Relaxed point defects in ZrGa2 (Cmmm)

Each is one defect in a periodic cell, named by the atoms that it adds and removes. Nearby atoms may have rearranged, and its site needn't be the most stable one. Unless it was free, the lattice is the bulk crystal's, which may come from another functional.

One interstitial H atom (Ga8HZr4), relaxed in r2SCAN with the lattice free:
13
Lattice="-0.0029 3.988 4.1047 0.0027 3.9887 -4.1054 -6.5844 1.9942 0.0042" pbc="T T T"
Ga -0.035 3.993 -4.04
Ga -2.354 4.025 -2.046
Ga -4.228 5.99 -1.94
H -3.896 2.009 -0.347
Zr -1.906 2.017 0.003
Zr -4.64 3.942 0.036
Ga -6.576 6.006 -0.03
Zr -1.938 5.992 0.04
Zr -4.633 8.047 0.014
Ga -4.273 6.002 1.908
Ga -0.007 2.044 2.08
Ga -2.353 3.983 2.068
Ga -6.564 7.956 2.069
